Relaxed point defects in InAl3P4 (P63mc)

Each is one defect in a periodic cell, named by the atoms that it adds and removes. Nearby atoms may have rearranged, and its site needn't be the most stable one. Unless it was free, the lattice is the bulk crystal's, which may come from another functional.

One P vacancy (Al18In6P23, charge +3), relaxed in r2SCAN:
47
Lattice="3.9368 -6.8187 6.4742 -7.8735 0 6.4742 -3.9368 -6.8187 -6.4742" pbc="T T T"
Al -2.011 -7.944 -3.254
Al -3.944 -5.164 -3.087
P -5.834 -7.915 -0.868
P -2.126 -7.877 -0.858
P -3.946 -4.675 -0.844
In -7.876 -9.1 0.023
Al -3.976 -9.086 -0.022
Al -9.844 -5.733 -0.023
Al -5.899 -5.728 0.021
Al -1.976 -5.686 0.004
P -1.955 -12.564 2.362
P -3.988 -9.03 2.353
P -9.87 -5.735 2.351
P -5.811 -5.711 2.388
P -2.047 -5.64 2.365
P -0.008 -2.162 2.38
P -3.933 -2.255 2.485
P -7.873 -9.073 2.608
Al -5.888 -7.905 3.223
Al -3.958 -4.508 3.226
Al -1.972 -1.15 3.227
In -3.966 -11.367 3.321
In -7.853 -4.545 3.315
In -0.003 -4.502 3.322
Al -2.516 -7.624 3.386
P -7.869 -11.541 5.608
P -5.758 -7.878 5.621
P -2.071 -7.898 5.625
P 2.083 -7.909 5.624
P -3.93 -4.636 5.602
P -5.988 -1.11 5.604
P -3.933 -11.383 5.839
P -7.871 -4.556 5.832
P -0.004 -4.561 5.837
In -7.878 -9.099 5.871
In 0.002 -9.1 6.404
Al -3.932 -9.101 6.476
Al -5.868 -5.67 6.451
Al -2.004 -5.677 6.489
Al 1.974 -5.697 6.472
Al -7.845 -2.268 6.49
P -3.87 -9.024 8.836
P -5.838 -5.647 8.825
P -2.057 -5.73 8.857
Al -1.939 -7.934 9.701
Al -3.918 -4.562 9.688
Al -5.348 -7.624 9.86

One P vacancy (Al18In6P23, charge -3), loosely relaxed in r2SCAN:
47
Lattice="3.9368 -6.8187 6.4742 -7.8735 0 6.4742 -3.9368 -6.8187 -6.4742" pbc="T T T"
Al -3.979 -4.607 -3.218
P -5.827 -8.002 -0.967
P -2.053 -7.905 -0.872
P -4.015 -4.744 -0.823
Al -3.938 -9.066 -0.006
Al -2.005 -5.689 0.018
In -3.988 -2.364 0.027
Al 0.004 -2.286 0.007
In -7.867 -9.091 0.072
Al -5.901 -5.941 0.244
P -1.955 -12.55 2.382
P -4.029 -8.82 2.351
P -9.972 -5.688 2.382
P -2.032 -5.708 2.403
P 0.021 -2.157 2.374
P -0.001 -9.091 2.576
P -7.755 -8.894 2.596
P -4.008 -2.434 2.58
Al -5.754 -6.951 2.791
Al -7.831 -11.26 3.219
Al -9.838 -7.895 3.204
Al -2.013 -7.924 3.201
In -7.574 -4.873 3.204
In 0.024 -4.544 3.245
Al -2.008 -1.202 3.17
In -3.972 -11.225 3.273
Al -4.11 -4.878 3.296
P -5.788 -7.824 5.488
P -7.877 -11.439 5.61
P -2.069 -7.92 5.614
P -6.003 -1.096 5.614
P 2.034 -7.949 5.651
P -3.936 -4.642 5.694
P -3.906 -11.405 5.842
P 0.007 -4.566 5.815
P -7.889 -4.563 5.858
Al -5.939 -12.509 6.486
Al -3.992 -9.062 6.467
In -7.803 -9.025 6.454
Al -5.88 -5.715 6.538
Al -2.002 -5.707 6.501
Al 1.997 -5.706 6.476
P -3.922 -9.129 8.87
P -5.747 -5.736 8.921
P -2.049 -5.729 8.883
Al -5.831 -8 9.731
Al -2.013 -7.986 9.7

One P vacancy (Al18In6P23, charge +1), loosely relaxed in r2SCAN:
47
Lattice="3.9368 -6.8187 6.4742 -7.8735 0 6.4742 -3.9368 -6.8187 -6.4742" pbc="T T T"
Al -5.881 -7.918 -3.269
Al -3.875 -4.543 -3.258
Al -2.041 -7.93 -3.246
P -5.847 -7.946 -0.866
P -2.08 -7.92 -0.858
P -3.912 -4.615 -0.851
Al -5.923 -5.677 -0.431
In -7.931 -9.076 0.041
Al -3.946 -9.056 0.017
In -0.022 -9.087 0.035
Al -9.899 -5.718 0.038
Al -1.964 -5.711 -0.04
P -1.878 -12.495 2.396
P -4.036 -8.863 2.391
P -9.84 -5.715 2.406
P -2.095 -5.718 2.352
P -0.023 -2.196 2.364
P -7.909 -9.067 2.585
P -0.013 -9.062 2.587
P -3.967 -2.209 2.553
In -7.434 -4.914 3.147
In -3.982 -11.301 3.215
Al -2.023 -7.923 3.244
Al -7.884 -11.378 3.275
Al -6.001 -7.842 3.304
In 0.01 -4.558 3.282
Al -3.764 -4.409 3.343
P -7.878 -11.456 5.645
P -2.076 -7.892 5.616
P 2.063 -7.915 5.63
P -6.023 -1.084 5.618
P -5.824 -7.895 5.664
P -3.953 -4.641 5.652
P -3.99 -11.344 5.793
P -7.842 -4.584 5.757
P -0.009 -4.545 5.837
Al -3.923 -9.055 6.513
In -0.014 -9.055 6.472
Al -5.907 -5.7 6.534
Al -1.996 -5.698 6.488
Al 1.992 -5.7 6.481
Al -7.88 -2.292 6.451
P -3.877 -9.164 8.884
P -5.79 -5.77 8.898
P -2.089 -5.722 8.859
Al -5.827 -8.025 9.727
Al -2.044 -7.935 9.719

One P vacancy (Al18In6P23, charge -1), relaxed in r2SCAN:
47
Lattice="3.9368 -6.8187 6.4742 -7.8735 0 6.4742 -3.9368 -6.8187 -6.4742" pbc="T T T"
Al -2.069 -7.957 -3.269
Al -5.901 -7.859 -3.159
P -2.074 -7.916 -0.873
P -3.814 -4.57 -0.919
P -5.81 -7.76 -0.732
Al -1.933 -12.494 0.002
In -0.018 -9.076 0.031
Al -3.975 -9.029 0.038
Al -9.819 -5.697 0.028
Al -1.919 -5.69 -0.045
Al -5.6 -5.498 0.315
P -2.065 -5.732 2.33
P -1.913 -12.485 2.387
P -4.114 -8.835 2.426
P -9.925 -5.741 2.384
P -0.077 -2.175 2.388
P -7.967 -9.136 2.528
P -0.04 -9.058 2.577
P -3.931 -2.203 2.553
Al -4.122 -4.607 2.791
Al 0.026 -11.361 3.198
Al -2.065 -7.912 3.237
In -7.529 -5.138 3.249
In -3.978 -11.29 3.306
Al -6.163 -7.777 3.335
In -0.006 -4.563 3.253
P -3.987 -4.662 5.394
P -7.839 -11.452 5.634
P -2.073 -7.907 5.621
P 2.094 -7.875 5.597
P -5.997 -1.07 5.6
P -5.804 -7.917 5.691
P -7.811 -4.549 5.811
P -0.011 -4.525 5.821
P -3.838 -11.394 5.89
Al -2.054 -5.672 6.406
In -3.934 -2.305 6.414
Al -3.917 -9.111 6.542
In 0.037 -9.027 6.473
Al -5.841 -5.68 6.498
Al -7.869 -2.25 6.466
P -2.082 -5.722 8.823
P -3.868 -9.259 8.918
P -5.787 -5.782 8.88
Al -5.813 -8.049 9.694
Al -2.036 -7.964 9.681
Al -3.946 -4.587 9.731

One P vacancy (Al18In6P23, charge -2, atomic moments summing to 0.4 μB), loosely relaxed in r2SCAN:
47
Lattice="3.9368 -6.8187 6.4742 -7.8735 0 6.4742 -3.9368 -6.8187 -6.4742" pbc="T T T"
Al -3.921 -4.591 -3.214
P -5.824 -8.041 -0.967
P -2.059 -7.913 -0.864
P -4.029 -4.745 -0.805
Al -3.929 -9.104 -0.017
Al -9.857 -5.688 0.046
Al -2.029 -5.699 0.027
In -3.987 -2.355 0.021
Al -5.886 -5.998 0.237
P -1.896 -12.537 2.374
P -4.001 -8.891 2.351
P -9.844 -5.652 2.429
P -2.158 -5.687 2.412
P 0.031 -2.145 2.367
P 0.004 -9.071 2.565
P -7.798 -8.94 2.559
P -4.008 -2.34 2.572
Al -5.854 -7.287 2.754
Al -7.839 -11.289 3.237
Al -9.839 -7.876 3.218
Al -2.019 -7.913 3.199
In -0.041 -4.538 3.236
Al -1.977 -1.168 3.166
In -3.933 -11.283 3.3
In -7.407 -4.732 3.267
Al -4.216 -4.7 3.309
P -5.786 -7.825 5.465
P -7.86 -11.447 5.623
P 2.036 -7.955 5.649
P -2.065 -7.92 5.601
P -6.013 -1.08 5.611
P -3.958 -4.665 5.685
P 0.008 -4.588 5.805
P -3.88 -11.427 5.873
P -7.898 -4.575 5.877
In -7.809 -9.032 6.443
Al -3.972 -9.064 6.451
Al -5.897 -5.723 6.548
Al -1.999 -5.711 6.485
Al 2.005 -5.715 6.468
Al -7.868 -2.285 6.477
In -3.96 -2.287 6.499
P -3.927 -9.058 8.853
P -5.786 -5.721 8.925
P -2.044 -5.696 8.869
Al -5.846 -7.973 9.736
Al -2.026 -7.927 9.694

One Al vacancy (Al17In6P24, charge -3), relaxed in r2SCAN:
47
Lattice="3.9368 -6.8187 6.4742 -7.8735 0 6.4742 -3.9368 -6.8187 -6.4742" pbc="T T T"
Al -5.873 -7.952 -3.167
Al -3.9 -4.575 -3.156
P -2.062 -7.912 -0.863
P -5.767 -7.821 -0.855
P -4.028 -4.748 -0.846
Al -4.006 -9.06 -0.055
In -0.002 -9.1 0.008
In -7.758 -9.03 -0.027
Al -2.064 -5.652 -0.049
In -3.948 -2.417 -0.025
P -5.794 -5.722 2.281
P -1.872 -12.541 2.403
P -3.944 -8.982 2.352
P -9.918 -5.709 2.354
P -2.089 -5.711 2.369
P 0.015 -2.151 2.36
P -7.841 -9.054 2.563
P -0.002 -9.08 2.573
P -3.928 -2.277 2.554
Al -7.86 -11.356 3.236
Al -9.848 -7.914 3.224
Al -2.015 -7.925 3.231
Al -5.852 -7.824 3.239
In -7.782 -4.598 3.238
Al -4.026 -4.601 3.254
In -0.027 -4.53 3.252
In -3.931 -11.326 3.367
P -7.911 -11.487 5.617
P -5.822 -7.889 5.64
P -2.077 -7.944 5.622
P 2.054 -7.924 5.628
P -3.925 -4.637 5.647
P -5.972 -1.075 5.613
P -7.879 -4.555 5.821
P 0.002 -4.583 5.812
P -3.912 -11.39 5.856
Al -5.89 -12.455 6.433
Al -3.985 -9.149 6.453
Al -5.878 -5.681 6.469
Al -2 -5.73 6.473
Al 1.98 -5.727 6.509
Al -7.851 -2.252 6.453
P -3.934 -8.996 8.858
P -5.81 -5.713 8.863
P -2.042 -5.716 8.857
Al -5.868 -7.937 9.718
Al -1.982 -7.939 9.703

One Al vacancy (Al17In6P24, charge -2, atomic moments summing to 0.5 μB), loosely relaxed in r2SCAN:
47
Lattice="3.9368 -6.8187 6.4742 -7.8735 0 6.4742 -3.9368 -6.8187 -6.4742" pbc="T T T"
Al -5.865 -7.912 -3.266
Al -3.927 -4.607 -3.21
P -2.015 -7.926 -0.869
P -5.697 -7.801 -0.915
P -4.022 -4.849 -0.869
In -7.778 -8.957 0.001
Al -3.921 -9.04 -0.006
Al -2.016 -5.701 -0.021
In -4.011 -2.45 0.011
P -1.907 -12.514 2.35
P -5.795 -5.706 2.283
P -3.937 -8.986 2.38
P -9.918 -5.717 2.363
P -2.068 -5.722 2.385
P 0.025 -2.162 2.362
P -7.831 -9.053 2.571
P 0.002 -9.094 2.59
P -3.933 -2.283 2.583
Al -9.839 -7.921 3.218
Al -2.001 -7.934 3.239
Al -5.846 -7.825 3.248
In -7.794 -4.587 3.24
In -0.016 -4.535 3.245
Al -4.003 -4.611 3.266
In -3.958 -11.334 3.364
P -7.915 -11.479 5.603
P 1.996 -7.962 5.634
P -5.814 -7.877 5.643
P -2.074 -7.928 5.625
P -5.995 -1.072 5.611
P -3.919 -4.589 5.658
P -7.879 -4.547 5.819
P -0.024 -4.546 5.797
P -3.929 -11.393 5.861
Al -5.917 -12.459 6.44
In -7.853 -9.111 6.501
Al -3.977 -9.132 6.46
Al -5.872 -5.667 6.493
Al -2.003 -5.707 6.483
Al 1.957 -5.718 6.464
Al -7.873 -2.244 6.457
P -3.939 -8.994 8.859
P -5.813 -5.723 8.876
P -2.051 -5.721 8.855
Al -5.872 -7.949 9.725
Al -1.996 -7.937 9.704
Al -3.927 -4.545 9.701

One In vacancy (Al18In5P24, charge -3), relaxed in r2SCAN:
47
Lattice="3.9368 -6.8187 6.4742 -7.8735 0 6.4742 -3.9368 -6.8187 -6.4742" pbc="T T T"
Al -5.863 -7.915 -3.243
Al -1.987 -7.911 -3.137
P -5.803 -7.927 -0.858
P -3.924 -4.675 -0.856
P -1.889 -8.013 -0.815
Al -1.835 -12.469 -0.046
In -7.871 -9.104 0.04
Al -3.827 -9.019 -0.043
Al -1.993 -5.829 -0.046
Al -5.882 -5.705 -0.014
P -1.854 -12.526 2.369
P -3.926 -8.954 2.363
P -9.957 -5.728 2.361
P -5.815 -5.73 2.378
P -2.056 -5.744 2.366
P 0.022 -2.158 2.376
P 0.004 -9.073 2.451
P -7.867 -9.076 2.578
P -3.932 -2.257 2.562
In -3.925 -11.332 3.239
Al 0.011 -11.277 3.217
Al -1.91 -7.985 3.221
Al 1.909 -7.968 3.224
Al -3.925 -4.573 3.232
In 0.013 -4.552 3.241
In -7.897 -4.534 3.239
Al -7.886 -11.383 3.336
Al -5.86 -7.937 3.336
P -2.082 -7.918 5.621
P 2.07 -7.901 5.626
P -3.941 -4.66 5.615
P -5.989 -1.092 5.613
P -7.87 -11.292 5.657
P -5.982 -8.01 5.66
P -3.948 -11.371 5.806
P -7.874 -4.578 5.806
P 0.023 -4.55 5.807
Al -6.03 -12.469 6.424
In -0.003 -9.103 6.449
Al -4.044 -9.019 6.428
Al -5.88 -5.825 6.43
Al -1.982 -5.704 6.459
Al -7.871 -2.269 6.463
P -3.955 -8.968 8.839
P -5.794 -5.736 8.838
P -2.068 -5.708 8.848
Al -2.01 -7.926 9.704

One In vacancy (Al18In5P24, charge -2, atomic moments summing to 0.5 μB), relaxed in r2SCAN:
47
Lattice="3.9368 -6.8187 6.4742 -7.8735 0 6.4742 -3.9368 -6.8187 -6.4742" pbc="T T T"
Al -5.867 -7.919 -3.239
Al -1.998 -7.922 -3.147
P -5.807 -7.919 -0.859
P -1.885 -8.052 -0.824
P -3.889 -4.685 -0.841
Al -1.946 -12.461 0.017
In -7.886 -9.088 0.018
Al -3.848 -9.017 -0.039
Al -1.96 -5.844 -0.031
Al -5.86 -5.704 -0.004
In -3.924 -2.279 -0.012
Al -0.002 -2.257 -0.004
P -1.856 -12.518 2.399
P 0.006 -9.091 2.438
P -3.922 -8.952 2.36
P -2.055 -5.755 2.369
P -9.949 -5.722 2.393
P -5.813 -5.733 2.381
P 0.014 -2.158 2.376
P -7.866 -9.043 2.56
P -3.934 -2.256 2.569
In -3.93 -11.318 3.246
Al 0.016 -11.277 3.243
Al -1.907 -7.993 3.219
Al 1.911 -7.974 3.212
Al -3.926 -4.577 3.228
In 0.001 -4.551 3.233
In -7.879 -4.528 3.248
Al -5.845 -7.934 3.334
P -7.879 -11.437 5.589
P -2.065 -7.918 5.619
P 2.082 -7.871 5.616
P -3.97 -4.661 5.611
P -6.014 -1.052 5.611
P -5.987 -8.044 5.66
P -3.912 -11.347 5.81
P -7.87 -4.573 5.808
P -0.016 -4.533 5.802
Al -4.022 -9.006 6.435
Al -5.899 -5.836 6.426
Al -5.926 -12.451 6.492
Al -2.006 -5.702 6.453
P -3.952 -8.966 8.844
P -5.809 -5.741 8.833
P -2.062 -5.704 8.846
Al -2.012 -7.921 9.7
Al -3.957 -4.525 9.689

One interstitial P atom (Al18In6P25, charge +1), loosely relaxed in r2SCAN:
49
Lattice="3.9368 -6.8187 6.4742 -7.8735 0 6.4742 -3.9368 -6.8187 -6.4742" pbc="T T T"
Al -1.991 -7.933 -3.242
Al -4.089 -4.745 -3.227
P -5.828 -7.938 -0.87
P -2.089 -7.942 -0.861
P -4.01 -4.724 -0.848
In -7.874 -9.108 0.039
Al -3.969 -9.076 0.012
Al -9.893 -5.727 0.001
Al -2.036 -5.735 -0.019
In -0.039 -9.108 0.05
Al -5.922 -5.763 0.05
In -4.041 -2.365 0.07
P -1.974 -12.682 2.297
P 0.046 -2.194 2.343
P -4.022 -9 2.391
P -9.977 -5.72 2.375
P -5.84 -5.733 2.423
P -2.077 -5.734 2.356
P -0.433 -9.297 2.603
P -7.857 -9.019 2.587
P -3.816 -2.319 2.583
Al -3.947 -4.59 3.239
Al -1.879 -1.188 3.23
In -3.916 -11.367 3.262
Al -7.816 -11.28 3.256
Al -5.907 -7.913 3.3
Al -2.181 -7.882 3.28
In -0.05 -4.55 3.266
In -7.924 -4.523 3.259
Al -5.697 -1.077 3.26
P 1.432 -9.275 3.701
P 2.017 -7.995 5.53
P -7.896 -11.484 5.62
P -2.057 -7.881 5.619
P -3.938 -4.651 5.607
P -5.99 -1.113 5.611
P -5.821 -7.941 5.706
P -3.949 -11.41 5.814
P -7.903 -4.603 5.798
P -0.041 -4.553 5.8
Al -3.889 -9.106 6.434
Al -5.875 -5.687 6.434
Al 1.934 -5.7 6.395
Al -7.863 -2.321 6.44
Al -2.018 -5.691 6.503
P -3.518 -9.03 8.763
P -5.768 -5.519 8.799
P -2.052 -5.707 8.873
Al -5.155 -7.593 9.489

One interstitial P atom (Al18In6P25, charge +3), loosely relaxed in r2SCAN:
49
Lattice="3.9368 -6.8187 6.4742 -7.8735 0 6.4742 -3.9368 -6.8187 -6.4742" pbc="T T T"
Al -5.843 -7.916 -3.239
Al -1.997 -7.884 -3.231
P -5.801 -7.9 -0.873
P -2.066 -7.878 -0.868
P -3.948 -4.627 -0.87
Al -1.919 -12.506 -0.031
In -0.037 -9.064 0.014
In -7.851 -9.048 0.011
Al -3.93 -9.039 -0.023
Al -5.854 -5.708 -0.017
Al -2.032 -5.686 -0.013
In -3.939 -2.28 0.014
P -1.858 -12.543 2.34
P -9.975 -5.682 2.341
P 0.045 -2.137 2.336
P -3.969 -8.974 2.359
P -5.785 -5.679 2.366
P -2.065 -5.716 2.37
P -0.045 -9.07 2.555
P -7.872 -8.979 2.556
P -3.88 -2.249 2.554
Al -0.017 -11.348 3.244
Al -5.871 -7.891 3.24
Al -2.018 -7.922 3.235
Al -3.923 -4.523 3.247
In -3.785 -11.284 3.298
Al -7.868 -11.209 3.294
Al 1.88 -7.966 3.309
In -7.89 -4.718 3.303
In -0.135 -4.427 3.294
Al -5.807 -1.148 3.304
P -7.866 -11.434 5.616
P -5.833 -7.904 5.627
P -2.06 -7.907 5.625
P 2.051 -7.895 5.631
P -3.93 -4.608 5.628
P -5.997 -1.081 5.625
P -3.936 -11.419 5.804
P -7.918 -4.518 5.807
P 0.05 -4.523 5.8
Al -5.948 -12.51 6.446
Al -3.948 -9.128 6.369
Al -5.924 -5.651 6.375
Al -1.941 -5.656 6.371
Al -7.878 -2.229 6.443
P -3.933 -6.817 7.967
P -3.935 -8.892 8.818
P -5.744 -5.724 8.82
P -2.112 -5.72 8.808

One interstitial P atom (Al18In6P25, charge -1), loosely relaxed in r2SCAN:
49
Lattice="3.9368 -6.8187 6.4742 -7.8735 0 6.4742 -3.9368 -6.8187 -6.4742" pbc="T T T"
Al -2.013 -7.95 -3.223
Al -3.957 -4.858 -3.173
P -2.08 -7.914 -0.862
P -5.819 -7.964 -0.842
P -3.911 -4.721 -0.821
Al -1.889 -12.553 0.027
Al -3.925 -9.099 0.038
In -0.033 -9.141 -0.05
Al -9.832 -5.722 -0.01
Al -5.873 -5.743 0.014
In -3.924 -2.315 -0.042
Al -1.975 -5.739 0.087
P -0.875 -9.832 2.305
P 0.201 -7.856 2.318
P -1.929 -12.73 2.396
P -4.033 -8.912 2.393
P -9.896 -5.771 2.369
P -5.86 -5.685 2.395
P -2.163 -5.618 2.432
P 0.004 -2.206 2.406
P -3.984 -2.269 2.538
P -7.867 -9.017 2.596
Al -7.75 -11.291 3.235
In -3.859 -11.296 3.228
Al -2.011 -7.894 3.207
Al -5.921 -7.87 3.25
In 0.007 -4.601 3.277
In -7.904 -4.513 3.3
Al -4.017 -4.506 3.259
Al -1.985 -1.241 3.257
P -7.822 -11.532 5.575
P -5.801 -7.936 5.614
P -2.037 -7.933 5.586
P 2.116 -7.949 5.65
P -3.934 -4.674 5.632
P -5.973 -1.118 5.622
P -3.902 -11.388 5.799
P 0.048 -4.584 5.837
P -7.862 -4.592 5.853
Al -3.915 -9.081 6.458
Al -5.869 -5.749 6.527
Al -1.965 -5.725 6.461
Al -7.838 -2.289 6.516
In -3.932 -2.313 6.525
P -3.884 -8.971 8.846
P -2.001 -5.689 8.842
P -5.677 -5.548 8.873
Al -1.974 -7.893 9.71
Al -5.645 -7.734 9.782

One interstitial P atom (Al18In6P25, charge -3), relaxed in r2SCAN:
49
Lattice="3.9368 -6.8187 6.4742 -7.8735 0 6.4742 -3.9368 -6.8187 -6.4742" pbc="T T T"
Al -5.771 -7.832 -3.226
P -5.796 -7.922 -0.877
P -2.002 -7.9 -0.938
P -4.069 -4.686 -0.759
Al -3.896 -9.023 -0.053
Al -1.932 -12.55 0.044
Al -2.021 -5.688 -0.042
In -3.965 -2.321 0.056
In -7.846 -9.13 0.216
Al -6.058 -5.769 0.239
Al -9.702 -5.832 0.273
P -7.879 -6.9 1.651
P -4.027 -8.875 2.329
P -1.995 -12.453 2.415
P -1.957 -5.632 2.363
P 0.111 -2.073 2.354
P -5.521 -5.462 2.539
P -0.116 -9.003 2.556
P -10.235 -5.478 2.573
P -3.812 -2.163 2.596
P -7.864 -9.554 2.772
Al -9.62 -7.826 3.075
Al -6.116 -7.814 3.055
Al 1.944 -8.005 3.231
Al -2.073 -7.832 3.209
In -7.88 -4.612 3.183
In 0.12 -4.465 3.223
Al -5.898 -1.196 3.248
In -4.059 -11.248 3.266
Al -3.694 -4.392 3.323
Al -0.247 -11.217 3.367
P -5.881 -7.903 5.519
P 2.03 -7.953 5.623
P -2.064 -7.9 5.601
P -5.977 -1.168 5.598
P -3.879 -4.654 5.662
P -7.786 -11.658 5.752
P -3.976 -11.309 5.797
P -7.874 -4.566 5.796
P 0.04 -4.548 5.8
In -7.881 -9.197 6.433
Al -3.996 -9.026 6.428
Al -5.867 -5.73 6.435
Al -1.966 -5.711 6.491
Al -7.858 -2.272 6.456
P -3.949 -8.99 8.818
P -5.817 -5.843 8.836
P -2.018 -5.847 8.858
Al -3.919 -4.908 9.861

One interstitial P atom (Al18In6P25, charge +2, atomic moments summing to 0.5 μB), loosely relaxed in r2SCAN:
49
Lattice="3.9368 -6.8187 6.4742 -7.8735 0 6.4742 -3.9368 -6.8187 -6.4742" pbc="T T T"
Al -5.852 -7.908 -3.252
Al -2 -7.89 -3.24
P -5.808 -7.897 -0.881
P -2.064 -7.882 -0.874
P -3.941 -4.629 -0.876
Al -1.933 -12.499 -0.026
In -7.858 -9.06 0.007
In -0.022 -9.064 0.004
Al -3.935 -9.046 -0.031
Al -5.862 -5.701 -0.025
Al -2.016 -5.683 -0.017
In -3.945 -2.273 0.006
P -1.86 -12.524 2.346
P -3.961 -8.965 2.349
P -9.967 -5.695 2.344
P 0.031 -2.137 2.34
P -5.784 -5.697 2.356
P -2.071 -5.703 2.362
P -0.037 -9.067 2.548
P -3.891 -2.245 2.549
P -7.876 -8.993 2.553
Al -0.009 -11.345 3.236
Al -5.876 -7.897 3.226
Al -2.011 -7.914 3.219
Al -3.929 -4.523 3.236
In -3.813 -11.283 3.28
Al -7.871 -11.229 3.291
Al 1.893 -7.961 3.308
In -7.879 -4.691 3.279
In -0.108 -4.452 3.274
Al -5.825 -1.142 3.299
P -7.868 -11.439 5.622
P -5.833 -7.902 5.601
P -2.054 -7.907 5.597
P 2.053 -7.895 5.638
P -3.931 -4.609 5.609
P -5.997 -1.076 5.627
P -3.932 -11.386 5.8
P -7.893 -4.535 5.8
P 0.023 -4.532 5.795
Al -5.935 -12.503 6.448
Al -3.945 -9.084 6.397
Al -5.894 -5.672 6.406
Al -1.972 -5.677 6.398
Al -7.874 -2.242 6.445
P -3.928 -6.817 8.088
P -5.793 -5.702 8.849
P -2.067 -5.697 8.838
P -3.936 -8.951 8.851

One interstitial P atom (Al18In6P25, charge -2, atomic moments summing to 0.5 μB), loosely relaxed in r2SCAN:
49
Lattice="3.9368 -6.8187 6.4742 -7.8735 0 6.4742 -3.9368 -6.8187 -6.4742" pbc="T T T"
Al -5.779 -7.831 -3.223
P -5.802 -7.929 -0.865
P -2.013 -7.898 -0.917
P -4.045 -4.682 -0.775
Al -1.923 -12.541 0.03
Al -3.9 -9.038 -0.036
Al -2.023 -5.69 -0.025
In -7.847 -9.181 0.128
In -3.958 -2.317 0.054
Al -9.724 -5.826 0.22
Al -6.026 -5.771 0.196
P -7.885 -6.989 1.701
P -4.019 -8.886 2.345
P -1.945 -12.452 2.409
P -2.002 -5.631 2.374
P 0.101 -2.072 2.368
P -10.167 -5.492 2.538
P -5.6 -5.485 2.518
P -0.104 -8.993 2.552
P -3.823 -2.155 2.595
P -7.866 -9.51 2.744
Al -9.657 -7.835 3.121
Al -6.083 -7.834 3.099
Al 1.941 -7.981 3.237
Al -2.069 -7.836 3.215
In -7.885 -4.534 3.248
In 0.084 -4.461 3.235
Al -5.893 -1.172 3.248
In -4.019 -11.262 3.271
Al -3.757 -4.386 3.307
Al -0.189 -11.205 3.35
P -5.873 -7.916 5.537
P -2.06 -7.913 5.602
P 2.034 -7.945 5.625
P -3.894 -4.694 5.649
P -5.973 -1.166 5.606
P -7.791 -11.63 5.7
P -3.963 -11.331 5.812
P -7.878 -4.556 5.824
P 0.036 -4.551 5.805
In -7.883 -9.189 6.439
Al -3.982 -9.039 6.439
Al -5.884 -5.743 6.445
Al -1.957 -5.725 6.484
Al -7.864 -2.257 6.473
P -3.947 -8.961 8.83
P -5.842 -5.82 8.836
P -1.999 -5.828 8.851
Al -3.92 -4.894 9.801

One interstitial Al atom (Al19In6P24, charge +3), relaxed in r2SCAN:
49
Lattice="3.9368 -6.8187 6.4742 -7.8735 0 6.4742 -3.9368 -6.8187 -6.4742" pbc="T T T"
Al -5.854 -7.943 -3.222
Al -1.991 -7.908 -3.223
Al -3.954 -4.561 -3.222
P -5.801 -7.952 -0.853
P -2.044 -7.886 -0.855
P -3.972 -4.649 -0.856
Al -1.889 -12.529 -0.009
Al -3.907 -9.041 0.002
Al -5.856 -5.758 0.002
Al -9.897 -5.75 -0.011
Al -2.047 -5.698 0.002
Al -0.023 -2.218 -0.012
In -7.857 -9.086 0.066
In -0.033 -9.094 0.068
In -3.936 -2.31 0.072
P -1.862 -12.571 2.359
P -3.947 -8.984 2.386
P -9.967 -5.711 2.355
P -5.802 -5.706 2.389
P -2.054 -5.733 2.388
P 0.031 -2.142 2.351
P -0.04 -9.084 2.611
P -7.86 -9.03 2.608
P -3.9 -2.287 2.613
In -3.855 -11.342 3.219
In -7.9 -4.611 3.211
In -0.049 -4.474 3.213
Al -7.86 -11.297 3.274
Al 1.924 -7.957 3.279
Al -5.858 -7.909 3.258
Al -2.022 -7.925 3.263
Al -3.924 -4.58 3.261
Al -5.863 -1.158 3.277
P -7.845 -11.454 5.618
P 2.027 -7.904 5.625
P -5.995 -1.133 5.621
P -5.786 -7.895 5.689
P -2.104 -7.903 5.693
P -3.927 -4.7 5.687
P -3.944 -11.511 5.756
P -7.976 -4.49 5.75
P 0.118 -4.506 5.75
Al -3.953 -9.28 6.388
Al -6.047 -5.602 6.383
Al -1.812 -5.614 6.382
Al -3.93 -6.824 7.521
P -3.942 -8.917 8.799
P -2.099 -5.757 8.8
P -5.754 -5.741 8.801

One interstitial In atom (Al18In7P24, charge +3), loosely relaxed in r2SCAN:
49
Lattice="3.9368 -6.8187 6.4742 -7.8735 0 6.4742 -3.9368 -6.8187 -6.4742" pbc="T T T"
Al -5.858 -7.931 -3.222
Al -1.998 -7.915 -3.225
Al -3.942 -4.566 -3.223
P -5.8 -7.951 -0.854
P -2.044 -7.886 -0.857
P -3.971 -4.653 -0.857
Al -1.885 -12.525 -0.007
Al -3.906 -9.031 0.005
Al -9.897 -5.757 -0.009
Al -5.85 -5.763 0.005
Al -2.054 -5.703 0.006
Al -0.03 -2.215 -0.009
In -7.858 -9.072 0.068
In -0.044 -9.105 0.069
In -3.92 -2.317 0.072
P -1.853 -12.564 2.359
P -3.933 -8.977 2.384
P -9.965 -5.723 2.354
P -5.804 -5.718 2.386
P -2.063 -5.726 2.386
P 0.017 -2.132 2.351
P -0.034 -9.091 2.606
P -7.865 -9.031 2.603
P -3.897 -2.281 2.607
In -3.821 -11.321 3.231
Al -5.857 -7.92 3.238
Al -2.008 -7.919 3.242
In -7.902 -4.648 3.224
Al -3.935 -4.573 3.24
In -0.084 -4.449 3.226
Al -7.859 -11.292 3.286
Al 1.92 -7.96 3.291
Al -5.857 -1.161 3.291
P -7.84 -11.458 5.626
P 2.026 -7.897 5.633
P -5.999 -1.137 5.63
P -5.822 -7.92 5.653
P -2.062 -7.925 5.655
P -3.932 -4.656 5.651
P -3.937 -11.537 5.754
P -8.001 -4.485 5.751
P 0.133 -4.486 5.752
Al -3.95 -9.319 6.375
Al -6.081 -5.585 6.376
Al -1.785 -5.592 6.371
In -3.932 -6.825 7.486
P -3.94 -8.997 8.848
P -5.823 -5.7 8.849
P -2.032 -5.718 8.848
